Relaxed point defects in MgAl2GeN4 (I-42m)

Each is one defect in a periodic cell, named by the atoms that it adds and removes. Nearby atoms may have rearranged, and its site needn't be the most stable one. Unless it was free, the lattice is the bulk crystal's, which may come from another functional.

Al in place of one N atom (Al21Ge10Mg10N39, charge -1, atomic moments summing to 0.6 μB), loosely relaxed in r2SCAN:
80
Lattice="-4.5014 0 8.7158 -9.0028 4.5014 0 -6.7521 -6.7521 -4.3579" pbc="T T T"
N -8.029 -5.544 -3.286
N -10.062 -3.448 -3.282
Al -6.903 -4.321 -2.258
Al -13.304 -2.394 -2.277
Al -11.18 -4.556 -2.214
Al -9.065 -2.204 -2.247
Al -11.276 -0.006 -2.219
Al -15.492 -2.005 -1.506
N -10.165 -5.748 -1.163
N -12.165 -3.396 -1.164
N -7.91 -3.171 -1.166
N -10.238 -1.191 -1.199
N -5.727 -1.2 -1.186
N -12.371 1.147 -1.184
Mg -13.642 -0.138 -0.064
Mg -9.007 -0.051 -0.062
Mg -8.884 -4.588 0
Mg -13.566 -4.39 -0.003
Ge -11.199 -2.284 -0.014
Ge -6.785 -2.22 -0.015
Mg -4.528 -0.046 -0.034
Mg -0.041 -0.027 -0.014
Ge -11.292 2.197 -0.048
Ge -6.748 2.154 -0.041
Ge -15.436 -1.902 0.678
N -10.211 1.131 1.047
N -10.149 -3.329 1.142
N -5.736 -3.267 1.133
N -12.258 -1.221 1.118
N -3.359 -1.246 1.068
N -5.677 1.156 1.139
N -7.784 3.216 1.064
N -7.81 -1.176 1.157
N -14.636 -3.408 1.469
N -16.918 -1.12 1.513
Al -11.254 0.01 2.134
Al -2.323 -0.033 2.071
Al -9 2.148 2.073
Al -11.24 -4.499 2.171
Al -4.51 -2.253 2.153
Al -13.426 -2.211 2.236
Al -8.999 -2.242 2.186
Al -6.74 -0.003 2.189
Al -18.079 -2.277 2.283
Al -15.75 0.097 2.289
N -10.059 3.411 2.886
N -16.989 -3.514 3.217
N -12.394 -3.438 3.222
N -5.544 -1.054 3.214
N -14.495 -0.984 3.248
N -10.053 -1.015 3.179
N -12.419 1.096 3.188
N -7.942 1.055 3.2
N -10.125 -5.555 3.266
N -7.972 -3.376 3.289
Mg -15.734 -2.257 4.233
Ge -13.533 -4.497 4.267
Mg -11.234 -2.204 4.319
Ge -9.003 0.014 4.341
Mg -11.161 2.364 4.278
Ge -9.036 -4.501 4.369
Mg -6.751 -2.21 4.397
Ge -4.499 0.012 4.359
Ge -13.465 0.064 4.362
N -16.901 -1.071 5.419
N -10.079 -3.394 5.471
N -12.45 -1.042 5.469
N -7.97 -1.032 5.511
N -14.555 1.071 5.509
N -10.073 1.063 5.466
N -5.564 1.069 5.491
N -12.446 3.452 5.504
Al -9.025 -2.249 6.518
Al -11.258 -0.01 6.484
Al -6.755 0.002 6.522
Al -13.497 2.242 6.523
Al -9.037 2.178 6.584
N -5.724 -1.234 7.54
N -12.314 1.144 7.516
N -7.827 1.13 7.569

Al in place of one N atom (Al21Ge10Mg10N39, charge -3, atomic moments summing to 0.3 μB), loosely relaxed in r2SCAN:
80
Lattice="-4.5014 0 8.7158 -9.0028 4.5014 0 -6.7521 -6.7521 -4.3579" pbc="T T T"
Mg -15.774 -2.24 -4.288
N -8.07 -5.509 -3.285
N -10.084 -3.433 -3.292
Al -9.056 -2.229 -2.254
Al -11.192 -4.54 -2.216
Al -6.801 -4.397 -2.199
Al -13.387 -2.315 -2.224
Al -11.284 -0.016 -2.212
Al -15.6 -2.132 -1.463
N -10.179 -5.744 -1.168
N -12.184 -3.378 -1.176
N -7.903 -3.202 -1.18
N -10.226 -1.205 -1.213
N -5.724 -1.197 -1.197
N -12.327 1.172 -1.175
Mg -8.993 -0.073 -0.088
Mg -4.534 -0.047 -0.053
Mg -8.861 -4.621 -0.007
Mg -13.613 -4.34 -0.02
Ge -11.209 -2.276 -0.021
Ge -6.756 -2.265 -0.035
Mg -13.626 -0.097 -0.031
Ge -6.746 2.139 -0.036
Ge -11.268 2.212 -0.041
Ge -15.369 -1.825 0.652
N -3.385 -1.247 1.044
N -10.2 1.092 1.017
N -10.147 -3.334 1.126
N -12.22 -1.21 1.14
N -7.799 -1.191 1.133
N -5.661 1.139 1.137
N -7.771 3.184 1.067
N -5.721 -3.223 1.185
N -14.629 -3.408 1.498
N -16.932 -1.106 1.534
Al -2.353 -0.023 2.033
Al -8.999 2.113 2.041
Al -11.236 0.008 2.142
Al -11.25 -4.484 2.17
Al -8.988 -2.254 2.174
Al -13.466 -2.167 2.214
Al -4.501 -2.239 2.171
Al -6.735 -0.017 2.179
Al -18.08 -2.266 2.279
Al -15.714 0.064 2.27
N -10.156 3.318 2.766
N -17.003 -3.522 3.213
N -12.405 -3.412 3.208
N -10.036 -1.023 3.186
N -5.543 -1.044 3.232
N -7.939 1.037 3.195
N -12.41 1.094 3.203
N -10.144 -5.556 3.261
N -7.953 -3.378 3.279
N -14.492 -0.975 3.315
Mg -15.758 -2.252 4.234
Ge -13.547 -4.475 4.255
Ge -9.039 -4.501 4.35
Mg -11.239 -2.214 4.318
Ge -8.988 0.003 4.349
Mg -11.152 2.378 4.267
Mg -6.748 -2.22 4.397
Ge -4.504 0.032 4.367
Ge -13.461 0.071 4.391
N -10.074 -3.395 5.443
N -16.915 -1.064 5.412
N -12.438 -1.045 5.479
N -7.963 -1.043 5.529
N -14.553 1.085 5.532
N -10.069 1.064 5.454
N -5.58 1.087 5.487
N -12.449 3.456 5.499
Al -9.032 -2.284 6.534
Al -11.248 -0.011 6.478
Al -6.752 0.012 6.534
Al -13.494 2.26 6.54
Al -9.035 2.191 6.575
N -12.309 1.138 7.499
N -5.692 -1.193 7.567
N -7.84 1.13 7.565

Al in place of one Ge atom (Al21Ge9Mg10N40, charge -1), loosely relaxed in r2SCAN:
80
Lattice="-4.5014 0 8.7158 -9.0028 4.5014 0 -6.7521 -6.7521 -4.3579" pbc="T T T"
N -7.952 -5.554 -3.209
N -10.052 -3.452 -3.212
Al -11.252 -4.502 -2.18
Al -6.734 -4.522 -2.167
Al -9.001 -2.253 -2.183
Al -13.518 -2.24 -2.176
Al -11.253 -0.004 -2.184
N -10.203 -5.704 -1.156
N -12.301 -3.301 -1.154
N -7.802 -3.3 -1.158
N -14.7 -1.206 -1.168
N -10.201 -1.203 -1.152
N -5.703 -1.2 -1.153
N -12.309 1.194 -1.156
N -7.802 1.201 -1.153
Mg -13.524 -4.482 0.005
Mg -8.982 -4.521 0.005
Ge -11.254 -2.254 0
Ge -6.751 -2.257 -0.004
Al -15.753 -2.246 -0.006
Mg -13.526 -0.026 -0.013
Mg -9.001 0.002 -0.004
Mg -4.502 0.002 -0.002
Ge -11.259 2.243 -0.004
Ge -6.752 2.256 0
Mg -9.004 4.498 0.002
N -14.707 -3.302 1.148
N -10.199 -3.305 1.146
N -5.703 -3.305 1.148
N -7.802 -1.202 1.145
N -3.311 -1.207 1.139
N -10.204 1.191 1.139
N -5.701 1.199 1.148
N -7.805 3.295 1.146
N -16.809 -1.205 1.153
N -12.306 -1.206 1.151
Al -11.256 -4.502 2.178
Al -13.529 -2.274 2.161
Al -9.001 -2.252 2.178
Al -4.504 -2.254 2.174
Al -17.987 -2.234 2.166
Al -15.772 -0.026 2.158
Al -11.257 -0.003 2.172
Al -6.755 0.003 2.175
Al -2.234 -0.021 2.187
Al -9.023 2.269 2.191
N -10.062 -5.552 3.213
N -16.958 -3.458 3.207
N -12.45 -3.451 3.212
N -7.949 -3.447 3.207
N -10.056 -1.051 3.205
N -14.548 -1.046 3.208
N -5.554 -1.049 3.204
N -7.954 1.048 3.203
N -12.451 1.053 3.208
N -10.053 3.452 3.198
Mg -15.753 -2.255 4.344
Mg -11.232 2.27 4.346
Ge -13.5 -4.507 4.357
Ge -9.003 -4.498 4.353
Mg -11.257 -2.252 4.356
Mg -6.751 -2.253 4.352
Ge -13.504 0 4.352
Ge -9.003 0.003 4.354
Ge -4.499 0.002 4.355
N -10.053 -3.443 5.5
N -16.945 -1.05 5.493
N -7.949 -1.05 5.504
N -12.451 -1.048 5.506
N -10.05 1.049 5.509
N -14.552 1.053 5.507
N -5.554 1.051 5.502
N -12.453 3.452 5.506
Al -9.004 -2.251 6.532
Al -11.251 0.005 6.533
Al -6.753 0.004 6.536
Al -13.5 2.255 6.533
Al -8.982 2.271 6.521
N -5.706 -1.204 7.563
N -7.802 1.194 7.571

Ge in place of one N atom (Al20Ge11Mg10N39, charge +1), loosely relaxed in r2SCAN:
80
Lattice="-4.5014 0 8.7158 -9.0028 4.5014 0 -6.7521 -6.7521 -4.3579" pbc="T T T"
N -8.052 -5.519 -3.301
N -10.092 -3.444 -3.272
Al -7.008 -4.23 -2.388
Al -13.228 -2.503 -2.401
Al -11.186 -4.578 -2.208
Al -9.096 -2.192 -2.232
Al -11.275 -0.001 -2.212
Ge -14.986 -1.49 -1.385
N -12.192 -3.409 -1.157
N -7.931 -3.189 -1.163
N -10.252 -1.175 -1.162
N -5.723 -1.21 -1.176
N -12.337 1.187 -1.166
N -10.163 -5.738 -1.135
Ge -6.744 2.12 -0.07
Mg -13.498 -4.487 0.013
Mg -8.984 -4.516 0.015
Ge -11.227 -2.28 -0.013
Ge -6.799 -2.218 -0.022
Mg -4.499 -0.07 -0.002
Mg -9.024 -0.014 -0.009
Ge -11.248 2.242 -0.014
Mg -9.027 4.485 0.027
Mg -13.46 0.064 0.111
Ge -15.81 -2.3 0.452
N -7.758 3.192 1.044
N -5.751 -3.279 1.136
N -12.289 -1.224 1.133
N -5.674 1.146 1.132
N -10.195 -3.311 1.162
N -7.815 -1.184 1.155
N -3.277 -1.22 1.162
N -10.192 1.218 1.153
N -14.684 -3.425 1.343
N -16.931 -1.187 1.366
Al -11.256 -4.515 2.182
Al -13.467 -2.25 2.198
Al -9.007 -2.243 2.178
Al -4.514 -2.235 2.178
Al -11.239 0.013 2.164
Al -6.747 -0.006 2.183
Al -2.245 0.034 2.152
Al -15.786 0.053 2.227
Al -8.931 2.233 2.155
Al -18.111 -2.293 2.276
N -16.984 -3.517 3.193
N -12.45 -3.458 3.198
N -7.98 -3.423 3.237
N -14.531 -1.014 3.15
N -10.044 -1.023 3.174
N -5.553 -1.05 3.211
N -12.446 1.071 3.178
N -7.93 1.059 3.219
N -9.874 3.609 3.173
N -10.116 -5.561 3.263
Mg -15.729 -2.256 4.215
Ge -13.579 -4.5 4.263
Mg -11.257 -2.2 4.269
Ge -13.506 0.024 4.326
Ge -8.994 -0.004 4.341
Mg -11.233 2.281 4.319
Ge -9.034 -4.502 4.355
Mg -6.762 -2.237 4.359
Ge -4.503 -0.007 4.362
N -10.083 -3.384 5.449
N -16.9 -1.071 5.417
N -12.482 -1.067 5.447
N -7.958 -1.052 5.499
N -14.57 1.046 5.481
N -10.083 1.033 5.46
N -5.548 1.04 5.509
N -12.456 3.428 5.498
Al -9.023 -2.242 6.513
Al -11.279 -0.042 6.479
Al -6.747 -0.024 6.522
Al -13.511 2.218 6.515
Al -9.048 2.132 6.578
N -12.327 1.123 7.509
N -5.698 -1.227 7.551
N -7.835 1.118 7.556

Ge in place of one N atom (Al20Ge11Mg10N39, charge +3), loosely relaxed in r2SCAN:
80
Lattice="-4.5014 0 8.7158 -9.0028 4.5014 0 -6.7521 -6.7521 -4.3579" pbc="T T T"
N -8.08 -5.528 -3.291
N -10.111 -3.424 -3.23
Al -6.983 -4.214 -2.488
Al -12.944 -2.544 -2.478
Al -11.17 -4.576 -2.15
Al -9.059 -2.199 -2.197
Al -11.224 0.039 -2.174
Ge -15.206 -1.843 -1.776
N -7.855 -3.27 -1.17
N -5.722 -1.192 -1.162
N -12.326 1.193 -1.158
N -10.172 -5.733 -1.105
N -12.196 -3.385 -1.083
N -10.221 -1.18 -1.14
N -7.825 1.204 -1.125
Mg -13.486 -4.518 0.05
Mg -8.976 -4.516 0.03
Ge -11.191 -2.254 0.039
Ge -6.767 -2.231 -0.018
Mg -13.466 0.015 0.043
Mg -9.01 -0.01 0.018
Mg -4.53 -0.047 0.023
Ge -6.722 2.18 -0.031
Ge -11.265 2.251 -0.005
Ge -15.672 -2.309 0.405
N -5.719 -3.307 1.107
N -12.286 -1.213 1.139
N -10.169 -3.306 1.183
N -7.792 -1.193 1.151
N -3.309 -1.217 1.156
N -10.192 1.229 1.151
N -5.712 1.218 1.183
N -16.826 -1.192 1.281
N -7.798 3.408 1.271
N -14.647 -3.433 1.376
Al -2.322 0.025 2.14
Al -11.243 -4.496 2.193
Al -18.058 -2.257 2.235
Al -4.514 -2.251 2.178
Al -13.429 -2.238 2.228
Al -8.979 -2.235 2.194
Al -11.243 0.025 2.173
Al -6.759 -0.014 2.209
Al -15.738 0.06 2.217
Al -8.984 2.178 2.198
N -10.059 -5.54 3.243
N -7.939 -3.425 3.234
N -14.49 -0.991 3.165
N -10.033 -1.009 3.178
N -5.546 -1.047 3.215
N -12.431 1.085 3.196
N -7.937 1.063 3.24
N -9.917 3.618 3.154
N -16.979 -3.454 3.254
N -12.434 -3.453 3.252
Mg -15.664 -2.205 4.205
Ge -13.613 -4.48 4.276
Ge -9.001 -4.474 4.345
Mg -11.237 -2.159 4.295
Mg -11.248 2.294 4.34
Mg -6.748 -2.229 4.381
Ge -13.479 0.046 4.354
Ge -9.008 0.005 4.369
Ge -4.51 -0.01 4.386
N -10.047 -3.38 5.452
N -16.882 -1.023 5.46
N -12.465 -1.042 5.498
N -7.962 -1.038 5.509
N -5.539 1.041 5.546
N -14.538 1.068 5.506
N -10.089 1.067 5.487
N -12.437 3.451 5.519
Al -9.008 -2.224 6.533
Al -11.271 -0.005 6.523
Al -6.766 -0.012 6.537
Al -13.508 2.257 6.532
Al -9.053 2.155 6.601
N -5.715 -1.219 7.56
N -7.855 1.133 7.583
Mg -4.564 0.033 8.626

Ge in place of one N atom (Al20Ge11Mg10N39, charge +5), loosely relaxed in r2SCAN:
80
Lattice="-4.5014 0 8.7158 -9.0028 4.5014 0 -6.7521 -6.7521 -4.3579" pbc="T T T"
N -10.007 -3.474 -3.196
N -7.839 -5.609 -3.088
Al -6.995 -4.029 -2.419
Al -13.052 -2.485 -2.415
Al -9.048 -2.158 -2.166
Al -11.233 0.045 -2.179
Al -11.182 -4.554 -2.148
Ge -15.449 -1.949 -1.994
N -12.315 1.209 -1.164
N -10.179 -5.713 -1.1
N -12.209 -3.359 -1.104
N -7.874 -3.208 -1.102
N -10.233 -1.165 -1.147
N -5.705 -1.191 -1.149
N -7.817 1.203 -1.143
Ge -6.698 2.169 -0.075
Mg -9.009 -4.469 0.027
Ge -11.202 -2.234 0.028
Ge -6.751 -2.196 0.026
Mg -9.005 -0.012 0.007
Mg -4.521 -0.038 0.03
Ge -11.255 2.247 -0.014
Mg -13.435 0.079 0.05
Ge -15.932 -2.459 0.428
N -5.714 -3.305 1.121
N -12.311 -1.207 1.123
N -10.202 1.213 1.139
N -10.181 -3.276 1.177
N -16.84 -1.164 1.234
N -7.786 -1.166 1.167
N -3.294 -1.214 1.157
N -5.712 1.247 1.175
N -7.859 3.42 1.249
N -14.65 -3.372 1.258
Al -11.225 -4.481 2.168
Al -18.065 -2.252 2.246
Al -4.512 -2.256 2.188
Al -13.449 -2.213 2.211
Al -8.975 -2.221 2.188
Al -11.249 0.012 2.164
Al -6.745 -0.005 2.211
Al -2.381 -0.015 2.197
Al -15.726 0.059 2.224
Al -8.981 2.101 2.181
N -10.048 -5.521 3.227
N -16.939 -3.441 3.238
N -12.416 -3.447 3.239
N -7.941 -3.428 3.224
N -14.517 -1.024 3.181
N -10.025 -0.997 3.175
N -5.532 -1.039 3.213
N -12.446 1.054 3.186
N -7.919 1.06 3.243
N -9.948 3.532 3.203
Ge -8.986 -4.474 4.339
Ge -13.551 -4.447 4.277
Mg -15.657 -2.22 4.285
Mg -11.212 -2.146 4.279
Mg -6.743 -2.23 4.368
Ge -13.488 0.02 4.351
Ge -8.991 0.002 4.364
Ge -4.51 -0.01 4.391
Mg -11.308 2.192 4.385
Mg -6.707 2.224 4.376
N -10.028 -3.4 5.482
N -12.446 -1.051 5.497
N -16.904 -1.029 5.471
N -7.954 -1.036 5.503
N -5.531 1.048 5.548
N -14.541 1.052 5.489
N -10.047 1.067 5.512
N -12.428 3.452 5.524
Al -8.985 -2.208 6.545
Al -11.252 -0.014 6.53
Al -6.751 -0.025 6.514
Al -13.514 2.233 6.513
Al -9.002 2.151 6.61
N -5.724 -1.238 7.532
N -7.784 1.142 7.62
Mg -4.542 -0.009 8.493

Ge in place of one N atom (Al20Ge11Mg10N39, charge -1), loosely relaxed in r2SCAN:
80
Lattice="-4.5014 0 8.7158 -9.0028 4.5014 0 -6.7521 -6.7521 -4.3579" pbc="T T T"
Mg -15.733 -2.23 -4.252
N -8.053 -5.528 -3.261
N -10.1 -3.453 -3.274
Al -6.927 -4.306 -2.343
Al -13.308 -2.422 -2.346
Al -11.205 -4.575 -2.212
Al -9.099 -2.213 -2.233
Al -11.298 -0.005 -2.21
N -12.203 -3.407 -1.167
N -7.928 -3.199 -1.177
N -10.261 -1.184 -1.173
N -5.728 -1.233 -1.18
N -12.259 1.259 -1.17
N -10.178 -5.74 -1.145
Ge -14.574 -1.076 -1.113
Mg -13.517 -4.477 -0.005
Mg -8.979 -4.529 -0.005
Ge -11.251 -2.274 -0.01
Ge -6.787 -2.253 -0.018
Mg -4.511 -0.066 -0.026
Mg -9.036 -0.024 -0.021
Ge -6.766 2.139 -0.045
Ge -11.213 2.286 -0.013
Ge -15.86 -2.35 0.119
Mg -13.279 0.234 0.28
N -10.194 -3.322 1.149
N -7.824 -1.186 1.139
N -3.302 -1.211 1.142
N -5.683 1.137 1.126
N -10.194 1.2 1.133
N -7.772 3.188 1.097
N -14.747 -3.406 1.242
N -5.746 -3.209 1.217
N -12.215 -1.234 1.222
N -16.91 -1.244 1.26
Al -13.524 -2.265 2.126
Al -15.784 -0.007 2.148
Al -11.261 -4.514 2.178
Al -18.083 -2.289 2.23
Al -9.003 -2.256 2.166
Al -4.519 -2.193 2.211
Al -11.198 0.007 2.2
Al -6.762 -0.008 2.178
Al -2.239 -0.021 2.186
Al -8.996 2.24 2.192
N -14.549 -1.043 3.134
N -10.106 -5.569 3.24
N -17.004 -3.527 3.191
N -12.488 -3.471 3.172
N -7.965 -3.45 3.188
N -10.016 -1.031 3.197
N -5.564 -1.025 3.233
N -12.473 1.044 3.168
N -7.943 1.048 3.217
N -10.126 3.356 3.217
Mg -15.743 -2.278 4.21
Mg -11.289 -2.211 4.24
Ge -13.573 -4.519 4.283
Ge -9.022 -4.502 4.33
Mg -6.768 -2.261 4.335
Ge -13.539 -0.002 4.31
Ge -8.98 -0.013 4.365
Ge -4.504 0.009 4.372
Mg -11.298 2.209 4.373
N -10.081 -3.358 5.381
N -16.876 -1.07 5.366
N -12.498 -1.073 5.441
N -7.936 -1.063 5.509
N -14.573 1.045 5.48
N -10.09 0.994 5.49
N -5.559 1.056 5.504
N -12.485 3.424 5.51
Al -9.021 -2.272 6.512
Al -11.289 -0.065 6.492
Al -6.737 -0.013 6.532
Al -13.525 2.228 6.529
Al -9.05 2.164 6.543
N -12.334 1.125 7.513
N -7.846 1.13 7.543
N -5.653 -1.17 7.58

Ge in place of one N atom (Al20Ge11Mg10N39, charge +2, atomic moments summing to 0.6 μB), loosely relaxed in r2SCAN:
80
Lattice="-4.5014 0 8.7158 -9.0028 4.5014 0 -6.7521 -6.7521 -4.3579" pbc="T T T"
N -8.025 -5.519 -3.269
N -10.082 -3.438 -3.244
Al -7.008 -4.171 -2.451
Al -13.173 -2.503 -2.472
Al -11.193 -4.565 -2.187
Al -9.075 -2.189 -2.21
Al -11.251 0.014 -2.197
Ge -15.101 -1.612 -1.46
N -10.234 -1.176 -1.151
N -5.708 -1.202 -1.165
N -12.324 1.191 -1.156
N -10.164 -5.72 -1.12
N -12.229 -3.367 -1.148
N -7.887 -3.223 -1.148
Ge -6.729 2.127 -0.061
Mg -13.491 -4.495 0.028
Mg -8.992 -4.503 0.036
Ge -11.224 -2.26 0.001
Ge -6.772 -2.212 -0.008
Mg -4.494 -0.06 0.015
Mg -9.009 -0.008 -0.001
Mg -0.024 -0.013 0.004
Ge -11.24 2.247 -0.007
Mg -13.461 0.057 0.095
Ge -15.79 -2.273 0.51
N -5.731 -3.281 1.139
N -12.289 -1.211 1.139
N -5.67 1.163 1.148
N -7.758 3.216 1.061
N -10.195 -3.298 1.17
N -7.8 -1.181 1.156
N -3.269 -1.213 1.173
N -10.183 1.223 1.156
N -14.66 -3.411 1.358
N -16.921 -1.159 1.381
Al -11.249 -4.503 2.193
Al -13.442 -2.235 2.223
Al -8.996 -2.229 2.181
Al -4.5 -2.235 2.189
Al -11.232 0.024 2.17
Al -6.738 -0.005 2.193
Al -2.264 0.041 2.158
Al -15.765 0.077 2.246
Al -8.925 2.215 2.152
Al -18.1 -2.282 2.287
N -16.968 -3.497 3.216
N -12.434 -3.45 3.232
N -7.968 -3.405 3.245
N -14.513 -1 3.165
N -10.03 -1.009 3.178
N -5.54 -1.045 3.219
N -12.427 1.08 3.196
N -7.921 1.064 3.226
N -9.838 3.643 3.162
N -10.102 -5.547 3.271
Mg -15.697 -2.24 4.223
Ge -13.574 -4.488 4.284
Ge -9.016 -4.488 4.35
Mg -11.232 -2.174 4.277
Ge -13.485 0.033 4.345
Mg -11.218 2.29 4.337
Mg -6.748 -2.226 4.375
Ge -8.984 0.006 4.352
Ge -4.498 -0.001 4.376
N -16.89 -1.048 5.428
N -10.055 -3.383 5.466
N -12.462 -1.064 5.47
N -7.948 -1.039 5.509
N -10.065 1.048 5.475
N -5.54 1.05 5.524
N -14.553 1.054 5.493
N -12.441 3.442 5.508
Al -8.999 -2.227 6.53
Al -11.261 -0.029 6.495
Al -6.739 -0.016 6.533
Al -13.5 2.23 6.522
Al -9.033 2.143 6.597
N -12.314 1.141 7.524
N -5.693 -1.222 7.557
N -7.819 1.128 7.58

Ge in place of one N atom (Al20Ge11Mg10N39, charge +4, atomic moments summing to 0.7 μB), loosely relaxed in r2SCAN:
80
Lattice="-4.5014 0 8.7158 -9.0028 4.5014 0 -6.7521 -6.7521 -4.3579" pbc="T T T"
N -7.912 -5.588 -3.15
N -10.032 -3.467 -3.201
Al -6.985 -4.061 -2.444
Al -13.055 -2.485 -2.443
Al -9.053 -2.173 -2.174
Al -11.233 0.037 -2.18
Al -11.19 -4.557 -2.149
Ge -15.41 -1.911 -2.004
N -5.71 -1.194 -1.151
N -12.329 1.19 -1.157
N -10.181 -5.716 -1.1
N -12.227 -3.353 -1.107
N -7.865 -3.232 -1.116
N -10.231 -1.174 -1.143
N -7.821 1.193 -1.141
Ge -6.72 2.171 -0.052
Mg -13.478 -4.518 0.035
Mg -8.997 -4.491 0.041
Ge -11.209 -2.239 0.03
Ge -6.751 -2.207 0.02
Mg -9.008 -0.013 0.01
Mg -4.525 -0.036 0.027
Ge -11.266 2.238 -0.01
Mg -13.469 0.038 0.051
Ge -15.745 -2.283 0.381
N -5.715 -3.303 1.129
N -12.307 -1.212 1.138
N -10.204 1.211 1.141
N -10.184 -3.284 1.177
N -7.79 -1.175 1.163
N -3.302 -1.217 1.156
N -5.711 1.229 1.178
N -7.838 3.37 1.215
N -14.651 -3.391 1.308
N -16.851 -1.169 1.279
Al -11.229 -4.488 2.179
Al -18.045 -2.263 2.238
Al -4.511 -2.255 2.192
Al -13.443 -2.235 2.227
Al -8.98 -2.224 2.19
Al -11.252 0.018 2.17
Al -6.747 -0.008 2.212
Al -2.366 -0.014 2.191
Al -15.739 0.059 2.231
Al -8.988 2.122 2.187
N -10.049 -5.531 3.231
N -7.945 -3.418 3.233
N -14.504 -1.013 3.18
N -10.028 -0.998 3.175
N -5.537 -1.042 3.22
N -12.431 1.073 3.203
N -7.925 1.058 3.243
N -9.921 3.569 3.172
N -16.955 -3.455 3.253
N -12.414 -3.457 3.259
Ge -13.553 -4.477 4.296
Ge -8.989 -4.477 4.339
Mg -15.655 -2.228 4.259
Mg -11.217 -2.145 4.281
Mg -6.745 -2.23 4.376
Ge -13.481 0.028 4.354
Ge -8.998 0.004 4.368
Ge -4.509 -0.01 4.395
Mg -11.255 2.252 4.372
N -10.028 -3.385 5.467
N -12.449 -1.053 5.501
N -16.887 -1.03 5.455
N -7.957 -1.037 5.506
N -5.536 1.048 5.549
N -14.542 1.052 5.495
N -10.057 1.064 5.508
N -12.435 3.449 5.526
Al -8.989 -2.213 6.545
Al -11.256 -0.009 6.529
Al -6.761 -0.019 6.521
Al -13.51 2.231 6.516
Al -9.019 2.171 6.603
N -5.735 -1.245 7.532
N -7.802 1.143 7.613
Mg -4.545 -0.015 8.497

Ge in place of one Mg atom (Al20Ge11Mg9N40, charge +1, atomic moments summing to 0.7 μB), loosely relaxed in r2SCAN:
80
Lattice="-4.5014 0 8.7158 -9.0028 4.5014 0 -6.7521 -6.7521 -4.3579" pbc="T T T"
N -7.916 -5.587 -3.195
N -10.029 -3.474 -3.21
Al -11.257 -4.499 -2.185
Al -8.992 -2.254 -2.179
Al -13.497 -2.22 -2.171
Al -11.239 -0.003 -2.17
Al -6.718 -4.485 -2.143
N -10.207 -5.701 -1.159
N -12.314 -3.298 -1.167
N -7.805 1.195 -1.155
N -7.794 -3.303 -1.15
N -14.698 -1.206 -1.139
N -10.199 -1.213 -1.149
N -5.698 -1.201 -1.141
N -12.307 1.193 -1.146
Mg -8.999 -4.502 -0.008
Ge -15.75 -2.257 0.006
Ge -11.255 -2.256 -0.004
Ge -6.749 -2.249 0.005
Mg -13.503 -0.006 0.016
Mg -9.005 -0.009 0
Mg -4.514 0.004 0.013
Ge -11.284 2.211 0.031
Ge -6.759 2.256 -0.04
N -10.206 -3.312 1.147
N -16.802 -1.201 1.144
N -7.804 -1.203 1.147
N -5.738 1.236 1.142
N -7.884 3.379 1.076
N -14.702 -3.308 1.152
N -5.703 -3.303 1.15
N -12.298 -1.212 1.152
N -3.303 -1.204 1.156
N -10.208 1.189 1.158
Al -11.266 -4.497 2.169
Al -17.976 -2.268 2.153
Al -13.503 -2.254 2.179
Al -9.004 -2.252 2.176
Al -4.511 -2.257 2.187
Al -15.751 -0.004 2.18
Al -11.256 -0.017 2.191
Al -6.765 0.004 2.173
Al -2.266 -0.029 2.213
Al -9.036 2.244 2.189
N -10.013 -5.552 3.224
N -16.949 -3.452 3.204
N -12.446 -3.457 3.215
N -7.946 -3.445 3.207
N -14.552 -1.056 3.208
N -10.045 -1.055 3.214
N -5.555 -1.039 3.2
N -12.458 1.044 3.21
N -7.96 1.065 3.195
N -10.055 3.445 3.221
Ge -11.297 -6.708 4.284
Ge -13.501 -4.504 4.339
Ge -4.505 0.001 4.349
Ge -8.957 -4.473 4.384
Mg -15.742 -2.255 4.359
Mg -11.246 -2.251 4.363
Mg -6.745 -2.242 4.353
Ge -13.504 -0.009 4.354
Ge -8.999 0.002 4.354
Mg -11.257 2.235 4.363
Mg -6.752 2.252 4.351
N -10.04 -3.454 5.514
N -16.941 -1.051 5.512
N -12.452 -1.053 5.505
N -7.942 -1.044 5.51
N -14.555 1.047 5.502
N -10.048 1.043 5.509
N -5.548 1.048 5.503
N -12.457 3.454 5.507
Al -8.996 -2.24 6.545
Al -11.247 -0.012 6.534
Al -6.755 0.016 6.53
Al -13.487 2.221 6.51
Al -8.997 2.241 6.532
N -5.7 -1.238 7.587
N -7.801 1.192 7.577
